Relaxed structures: NbCrMo4

In NbCrMo4, a fraction x of the Nb atoms was replaced by Ta. Every composition used one cell of 12 atoms with 2 of these sites, and the atoms and the lattice relaxed.

NbCrMo4 (P2/m), relaxed in PBEsol (our DFT code):
{"group": "P2/m", "cell": {"a": 4.395, "b": 4.392, "c": 5.152, "beta": 115.19}, "sites": [["Cr", "1e", 0.5, 0.5, 0], ["Mo", "2m", 0.3335, 0, 0.6673], ["Mo", "2n", 0.167, 0.5, 0.3336], ["Nb", "1a", 0, 0, 0]]}

NbCrMo4 (P2/m), relaxed in N12 (VASP):
{"group": "P2/m", "cell": {"a": 4.411, "b": 4.403, "c": 5.168, "beta": 115.22}, "sites": [["Cr", "1e", 0.5, 0.5, 0], ["Mo", "2m", 0.3336, 0, 0.6674], ["Mo", "2n", 0.1676, 0.5, 0.335], ["Nb", "1a", 0, 0, 0]]}

NbCrMo4 (P2/m), relaxed in r2SCAN (our DFT code):
{"group": "P2/m", "cell": {"a": 4.426, "b": 4.422, "c": 5.188, "beta": 115.2}, "sites": [["Cr", "1e", 0.5, 0.5, 0], ["Mo", "2m", 0.3334, 0, 0.667], ["Mo", "2n", 0.167, 0.5, 0.3337], ["Nb", "1a", 0, 0, 0]]}

NbCrMo4 (P2/m), relaxed in HSE06 (our DFT code):
{"group": "P2/m", "cell": {"a": 4.406, "b": 4.398, "c": 5.166, "beta": 115.23}, "sites": [["Cr", "1e", 0.5, 0.5, 0], ["Mo", "2m", 0.3334, 0, 0.6672], ["Mo", "2n", 0.1664, 0.5, 0.3326], ["Nb", "1a", 0, 0, 0]]}

TaNbCr2Mo8 (C2/m), relaxed in N12 (VASP):
{"group": "C2/m", "cell": {"a": 8.823, "b": 8.805, "c": 5.168, "beta": 115.17}, "sites": [["Cr", "4e", 0.25, 0.25, 0], ["Mo", "4i", 0.1665, 0.5, 0.6677], ["Mo", "4i", 0.1668, 0, 0.6662], ["Mo", "8j", 0.0839, 0.2503, 0.3353], ["Nb", "2b", 0, 0.5, 0], ["Ta", "2a", 0, 0, 0]]}

TaNbCr2Mo8 (C2/m), relaxed in r2SCAN (our DFT code):
{"group": "C2/m", "cell": {"a": 8.854, "b": 8.844, "c": 5.189, "beta": 115.14}, "sites": [["Cr", "4e", 0.25, 0.25, 0], ["Mo", "4i", 0.1664, 0.5, 0.6673], ["Mo", "4i", 0.1666, 0, 0.6654], ["Mo", "8j", 0.0836, 0.2504, 0.334], ["Nb", "2b", 0, 0.5, 0], ["Ta", "2a", 0, 0, 0]]}

TaNbCr2Mo8 (C2/m), relaxed in HSE06 (our DFT code):
{"group": "C2/m", "cell": {"a": 8.815, "b": 8.802, "c": 5.168, "beta": 115.15}, "sites": [["Cr", "4e", 0.25, 0.25, 0], ["Mo", "4i", 0.1662, 0.5, 0.6669], ["Mo", "4i", 0.1668, 0, 0.6654], ["Mo", "8j", 0.0834, 0.2506, 0.3331], ["Nb", "2b", 0, 0.5, 0], ["Ta", "2a", 0, 0, 0]]}

TaCrMo4 (P2/m), relaxed in PBEsol (our DFT code):
{"group": "P2/m", "cell": {"a": 4.398, "b": 4.394, "c": 5.157, "beta": 115.12}, "sites": [["Cr", "1e", 0.5, 0.5, 0], ["Mo", "2m", 0.3329, 0, 0.666], ["Mo", "2n", 0.1675, 0.5, 0.3344], ["Ta", "1a", 0, 0, 0]]}

TaCrMo4 (P2/m), relaxed in r2SCAN (our DFT code):
{"group": "P2/m", "cell": {"a": 4.428, "b": 4.421, "c": 5.191, "beta": 115.1}, "sites": [["Cr", "1e", 0.5, 0.5, 0], ["Mo", "2m", 0.3327, 0, 0.6657], ["Mo", "2n", 0.1675, 0.5, 0.3342], ["Ta", "1a", 0, 0, 0]]}

TaCrMo4 (P2/m), relaxed in HSE06 (our DFT code):
{"group": "P2/m", "cell": {"a": 4.41, "b": 4.403, "c": 5.173, "beta": 115.14}, "sites": [["Cr", "1e", 0.5, 0.5, 0], ["Mo", "2m", 0.3325, 0, 0.6653], ["Mo", "2n", 0.1671, 0.5, 0.3335], ["Ta", "1a", 0, 0, 0]]}
